Relaxed point defects in GeGaTe (R-3m)

Each is one defect in a periodic cell, named by the atoms that it adds and removes. Nearby atoms may have rearranged, and its site needn't be the most stable one. Unless it was free, the lattice is the bulk crystal's, which may come from another functional.

One Te vacancy (Ga16Ge16Te15), relaxed in r2SCAN+D4:
47
Lattice="10.4119 -3.6068 0 2.0824 10.8204 0 -8.3296 -2.4045 11.2663" pbc="T T T"
Te 10.189 5.85 1.632
Te 6.011 -1.353 1.727
Te 1.888 -1.329 1.677
Te -0.273 2.225 1.671
Te 3.923 2.273 1.743
Te 1.838 5.889 1.652
Te 5.953 5.861 1.7
Ge 7.837 2.118 1.95
Ge 8.095 4.475 2.865
Ge -0.408 4.76 2.861
Ge 8.02 -2.572 2.96
Ge 4.005 -2.535 3.018
Ge 1.884 1.116 3.006
Ge 3.867 4.617 2.99
Ge 1.835 8.271 2.991
Ga 7.658 2.013 4.533
Ga -0.446 4.409 5.383
Ga 7.788 4.619 5.391
Ga 3.925 -2.217 5.537
Ga -2.302 0.927 5.474
Ga 2.116 0.89 5.532
Ga 3.812 4.751 5.503
Ga 1.682 8.178 5.51
Ga 5.496 2.867 5.686
Ga -3.096 3.319 5.699
Ga -0.451 6.936 5.662
Ga 3.962 7.201 5.747
Ga 5.879 -3.776 5.764
Ga -0.119 -0.179 5.758
Ga 4.656 0.283 5.798
Ga 1.749 3.363 5.763
Ge 5.908 3.335 8.22
Ge -2.498 3.425 8.24
Ge -0.393 6.989 8.213
Ge 1.771 -3.748 8.25
Ge -4.461 -0.188 8.293
Ge -0.292 -0.211 8.262
Ge 3.998 -0.105 8.292
Ge 1.76 3.418 8.291
Te -6.569 -1.45 9.577
Te -2.369 -1.436 9.631
Te 1.833 -1.334 9.636
Te -0.383 2.213 9.606
Te 1.754 5.872 9.597
Te 3.864 2.262 9.728
Te -2.428 5.804 9.667
Te -4.444 2.2 9.75
